Relaxed structures from a DFT study of these cases:
- the added Ir atom (originally bonded to 3 Ir) carrying 2 Cl and 1 CO on Ir(111) with an adatom
- the etch reaction Ir(s) + 2 HCl(g) + 2 CO(g) → IrCl2(CO)2(g) + H2(g) of bulk Ir (Fm-3m)
- the reaction IrCl2(CO)* + CO(g) → IrCl2(CO)2* at the added Ir atom (originally bonded to 3 Ir) on Ir(111) with an adatom
- the reaction IrCl2(CO)2* → IrCl2(CO)2(g) at the added Ir atom (originally bonded to 3 Ir) on Ir(111) with an adatom
- the reaction Ir* + 2 HCl(g) + 2 CO(g) → IrCl2(CO)2(g) + H2(g) at the added Ir atom (originally bonded to 3 Ir) on Ir(111) with an adatom
- the added Ir atom (originally bonded to 3 Ir) carrying 2 Cl and 2 CO on Ir(111) with an adatom

They can include metastable forms and reference structures, such as a clean host or a free molecule. Learned potentials proposed many of the starting structures, and made any amorphous part.

A slab (2 C, 2 Cl, 76 Ir and 2 O atoms), relaxed in r2SCAN+rVV10 with the first 25 atoms held:
82
Lattice="13.5546 0 0 6.7773 11.7386 0 0 0 25" pbc="T T F"
Ir 1.356 0.783 6
Ir 4.066 0.783 6
Ir 6.777 0.783 6
Ir 9.488 0.783 6
Ir 12.199 0.783 6
Ir 2.711 3.13 6
Ir 5.422 3.13 6
Ir 8.133 3.13 6
Ir 10.844 3.13 6
Ir 13.555 3.13 6
Ir 4.066 5.478 6
Ir 6.777 5.478 6
Ir 9.488 5.478 6
Ir 12.199 5.478 6
Ir 14.91 5.478 6
Ir 5.422 7.826 6
Ir 8.133 7.826 6
Ir 10.844 7.826 6
Ir 13.555 7.826 6
Ir 16.265 7.826 6
Ir 6.777 10.173 6
Ir 9.488 10.173 6
Ir 12.199 10.173 6
Ir 14.91 10.173 6
Ir 17.621 10.173 6
Ir 5.423 1.566 8.138
Ir 10.847 1.562 8.149
Ir 13.558 1.554 8.136
Ir 4.062 3.912 8.128
Ir 9.496 3.921 8.147
Ir 12.199 3.921 8.149
Ir 14.911 3.904 8.146
Ir 8.147 6.266 8.144
Ir 13.544 6.263 8.142
Ir 16.274 6.263 8.13
Ir 14.91 8.604 8.139
Ir 13.558 10.948 8.145
Ir 8.142 10.962 8.146
Ir 10.842 10.952 8.143
Ir 16.274 10.951 8.143
Ir 2.708 1.54 8.192
Ir 8.139 1.564 8.151
Ir 6.783 3.919 8.151
Ir 5.435 6.263 8.16
Ir 10.807 6.281 8.218
Ir 6.784 8.61 8.151
Ir 9.493 8.603 8.161
Ir 12.174 8.608 8.19
Ir 17.643 8.616 8.182
Ir 18.982 10.936 8.176
Ir 2.726 0.005 10.344
Ir 5.474 0.031 10.28
Ir 10.838 0.009 10.302
Ir 13.558 0.016 10.294
Ir 9.501 2.343 10.297
Ir 12.207 2.342 10.299
Ir 4.086 2.358 10.298
Ir 6.777 2.354 10.297
Ir 14.901 2.357 10.303
Ir 2.711 4.692 10.291
Ir 5.416 4.677 10.296
Ir 8.147 4.654 10.296
Ir 10.858 4.659 10.313
Ir 13.565 4.689 10.302
Ir 4.06 7.01 10.296
Ir 6.76 6.999 10.29
Ir 12.246 7.029 10.314
Ir 14.923 7.04 10.292
Ir 8.105 9.356 10.288
Ir 10.895 9.421 10.344
Ir 13.586 9.388 10.302
Ir 16.246 9.393 10.3
Ir 14.926 11.732 10.297
Ir 18.969 9.395 10.386
Ir 9.517 7.026 10.55
Cl 10.221 10.615 12.394
C 9.735 7.2 12.502
Ir 7.801 7.881 12.474
Cl 5.843 9.244 12.782
O 10.513 7.085 13.372
C 7.328 6.606 13.759
O 6.999 5.758 14.454

A slab (2 C, 2 Cl, 76 Ir and 2 O atoms), relaxed in r2SCAN+rVV10 with the first 25 atoms held:
82
Lattice="13.5546 0 0 6.7773 11.7386 0 0 0 25" pbc="T T F"
Ir 1.356 0.783 6
Ir 4.066 0.783 6
Ir 6.777 0.783 6
Ir 9.488 0.783 6
Ir 12.199 0.783 6
Ir 2.711 3.13 6
Ir 5.422 3.13 6
Ir 8.133 3.13 6
Ir 10.844 3.13 6
Ir 13.555 3.13 6
Ir 4.066 5.478 6
Ir 6.777 5.478 6
Ir 9.488 5.478 6
Ir 12.199 5.478 6
Ir 14.91 5.478 6
Ir 5.422 7.826 6
Ir 8.133 7.826 6
Ir 10.844 7.826 6
Ir 13.555 7.826 6
Ir 16.265 7.826 6
Ir 6.777 10.173 6
Ir 9.488 10.173 6
Ir 12.199 10.173 6
Ir 14.91 10.173 6
Ir 17.621 10.173 6
Ir 2.712 1.567 8.147
Ir 5.424 1.572 8.144
Ir 8.133 1.572 8.144
Ir 10.842 1.573 8.148
Ir 13.555 1.572 8.132
Ir 4.071 3.916 8.143
Ir 6.789 3.926 8.146
Ir 14.906 3.913 8.14
Ir 13.546 6.259 8.141
Ir 16.269 6.259 8.139
Ir 12.19 8.603 8.145
Ir 14.91 8.611 8.149
Ir 17.629 8.606 8.148
Ir 8.136 10.947 8.142
Ir 10.841 10.951 8.147
Ir 13.553 10.956 8.148
Ir 16.266 10.956 8.148
Ir 18.98 10.952 8.141
Ir 9.492 3.932 8.169
Ir 12.186 3.925 8.17
Ir 5.441 6.264 8.163
Ir 8.147 6.262 8.204
Ir 10.825 6.256 8.186
Ir 6.789 8.583 8.176
Ir 9.488 8.58 8.169
Ir 0.003 0.007 10.289
Ir 2.714 0.01 10.296
Ir 5.428 0.013 10.295
Ir 10.845 0.004 10.295
Ir 1.355 2.35 10.296
Ir 4.062 2.344 10.296
Ir 6.78 2.349 10.3
Ir 9.476 2.313 10.292
Ir 12.218 2.322 10.291
Ir 2.713 4.695 10.295
Ir 5.403 4.668 10.292
Ir 13.584 4.699 10.296
Ir 14.911 7.042 10.293
Ir 17.589 7.048 10.289
Ir 12.243 7.062 10.295
Ir 8.128 9.44 10.298
Ir 10.866 9.427 10.299
Ir 13.558 9.396 10.296
Ir 16.269 9.392 10.297
Ir 18.959 9.415 10.295
Ir 14.906 11.736 10.295
Ir 8.108 4.664 10.354
Ir 10.867 4.668 10.359
Ir 6.734 7.058 10.368
Ir 9.507 7.093 10.496
C 9.713 7.458 12.449
Cl 10.743 4.523 12.733
Cl 6.686 6.871 12.739
Ir 8.74 5.737 12.826
O 10.164 8.273 13.169
C 8.619 5.528 14.663
O 8.54 5.387 15.797

A slab (2 C, 2 Cl, 76 Ir and 2 O atoms), relaxed in r2SCAN+rVV10 with the first 25 atoms held:
82
Lattice="13.5546 0 0 6.7773 11.7386 0 0 0 25" pbc="T T F"
Ir 1.356 0.783 6
Ir 4.066 0.783 6
Ir 6.777 0.783 6
Ir 9.488 0.783 6
Ir 12.199 0.783 6
Ir 2.711 3.13 6
Ir 5.422 3.13 6
Ir 8.133 3.13 6
Ir 10.844 3.13 6
Ir 13.555 3.13 6
Ir 4.066 5.478 6
Ir 6.777 5.478 6
Ir 9.488 5.478 6
Ir 12.199 5.478 6
Ir 14.91 5.478 6
Ir 5.422 7.826 6
Ir 8.133 7.826 6
Ir 10.844 7.826 6
Ir 13.555 7.826 6
Ir 16.265 7.826 6
Ir 6.777 10.173 6
Ir 9.488 10.173 6
Ir 12.199 10.173 6
Ir 14.91 10.173 6
Ir 17.621 10.173 6
Ir 2.714 1.563 8.142
Ir 5.427 1.575 8.146
Ir 8.136 1.575 8.147
Ir 10.845 1.569 8.147
Ir 13.564 1.558 8.135
Ir 12.199 3.913 8.138
Ir 14.921 3.908 8.135
Ir 5.426 6.248 8.146
Ir 8.149 6.251 8.127
Ir 13.552 6.258 8.147
Ir 16.273 6.254 8.133
Ir 6.79 8.611 8.146
Ir 12.192 8.601 8.147
Ir 14.906 8.607 8.146
Ir 17.622 8.608 8.146
Ir 10.838 10.947 8.146
Ir 13.555 10.956 8.15
Ir 16.265 10.96 8.146
Ir 18.985 10.953 8.133
Ir 4.096 3.922 8.189
Ir 6.788 3.924 8.189
Ir 9.468 3.927 8.178
Ir 10.822 6.271 8.178
Ir 9.484 8.593 8.189
Ir 8.14 10.926 8.189
Ir 6.755 7.056 10.208
Ir 2.731 0.013 10.306
Ir 5.422 0 10.299
Ir 13.546 0.013 10.298
Ir 1.36 2.346 10.293
Ir 4.065 2.324 10.306
Ir 6.771 2.298 10.305
Ir 9.51 2.301 10.299
Ir 12.215 2.337 10.293
Ir 10.909 4.657 10.295
Ir 13.572 4.687 10.293
Ir 16.249 4.696 10.298
Ir 12.25 7.048 10.299
Ir 14.922 7.038 10.293
Ir 17.6 7.058 10.283
Ir 10.883 9.421 10.305
Ir 13.562 9.39 10.294
Ir 16.261 9.393 10.292
Ir 18.953 9.402 10.283
Ir 14.914 11.733 10.294
Ir 17.631 11.731 10.292
Ir 5.396 4.71 10.388
Ir 8.107 9.406 10.388
Ir 8.171 4.636 10.487
Ir 9.559 7.04 10.487
C 8.36 4.462 12.429
Ir 7.815 6.444 12.424
C 9.805 6.962 12.429
Cl 5.599 5.49 12.814
Cl 7.533 8.839 12.815
O 8.646 3.779 13.337
O 10.539 7.054 13.337

A slab (2 C, 2 Cl, 76 Ir and 2 O atoms), relaxed in r2SCAN+rVV10 with the first 25 atoms held:
82
Lattice="13.5546 0 0 6.7773 11.7386 0 0 0 25" pbc="T T F"
Ir 1.356 0.783 6
Ir 4.066 0.783 6
Ir 6.777 0.783 6
Ir 9.488 0.783 6
Ir 12.199 0.783 6
Ir 2.711 3.13 6
Ir 5.422 3.13 6
Ir 8.133 3.13 6
Ir 10.844 3.13 6
Ir 13.555 3.13 6
Ir 4.066 5.478 6
Ir 6.777 5.478 6
Ir 9.488 5.478 6
Ir 12.199 5.478 6
Ir 14.91 5.478 6
Ir 5.422 7.826 6
Ir 8.133 7.826 6
Ir 10.844 7.826 6
Ir 13.555 7.826 6
Ir 16.265 7.826 6
Ir 6.777 10.173 6
Ir 9.488 10.173 6
Ir 12.199 10.173 6
Ir 14.91 10.173 6
Ir 17.621 10.173 6
Ir 2.709 1.556 8.145
Ir 5.428 1.572 8.146
Ir 8.137 1.576 8.15
Ir 13.562 1.556 8.135
Ir 4.076 3.914 8.143
Ir 12.195 3.914 8.141
Ir 14.913 3.908 8.141
Ir 8.146 6.258 8.139
Ir 13.553 6.255 8.144
Ir 16.274 6.256 8.138
Ir 12.194 8.601 8.145
Ir 14.91 8.607 8.146
Ir 17.625 8.604 8.147
Ir 10.838 10.947 8.14
Ir 18.983 10.95 8.138
Ir 13.557 10.957 8.15
Ir 16.265 10.959 8.148
Ir 10.841 1.57 8.152
Ir 6.802 3.926 8.17
Ir 9.461 3.934 8.193
Ir 5.435 6.256 8.153
Ir 10.825 6.267 8.166
Ir 6.793 8.602 8.164
Ir 9.482 8.594 8.192
Ir 8.137 10.923 8.187
Ir 2.731 0.014 10.303
Ir 5.426 0.004 10.296
Ir 13.543 0.018 10.297
Ir 1.357 2.345 10.295
Ir 4.063 2.337 10.296
Ir 6.774 2.322 10.302
Ir 9.495 2.314 10.307
Ir 12.213 2.34 10.293
Ir 2.71 4.69 10.295
Ir 5.384 4.674 10.3
Ir 10.901 4.658 10.299
Ir 13.57 4.687 10.295
Ir 6.745 7.034 10.264
Ir 12.257 7.042 10.294
Ir 14.927 7.039 10.292
Ir 17.614 7.038 10.295
Ir 10.89 9.428 10.3
Ir 13.565 9.39 10.294
Ir 16.265 9.388 10.295
Ir 18.948 9.399 10.29
Ir 14.915 11.735 10.295
Ir 17.629 11.732 10.296
Ir 9.569 7.04 10.449
Ir 8.121 9.408 10.39
Ir 8.138 4.666 10.543
C 9.878 6.947 12.391
C 8.211 4.538 12.511
Ir 7.89 6.574 12.488
Cl 7.776 9.044 12.766
O 10.672 7.016 13.252
O 8.394 3.8 13.4
Cl 6.069 6.285 13.811

A molecule (2 C, 2 Cl, 1 Ir and 2 O atoms, net moment 1 μB), relaxed in r2SCAN+rVV10:
7
pbc="F F F"
Ir 0.003 0.002 -0.002
Cl 0.658 1.082 1.885
Cl -0.648 -1.073 -1.894
C 1.364 -1.325 0.284
O 2.163 -2.108 0.455
C -1.366 1.324 -0.283
O -2.174 2.099 -0.446
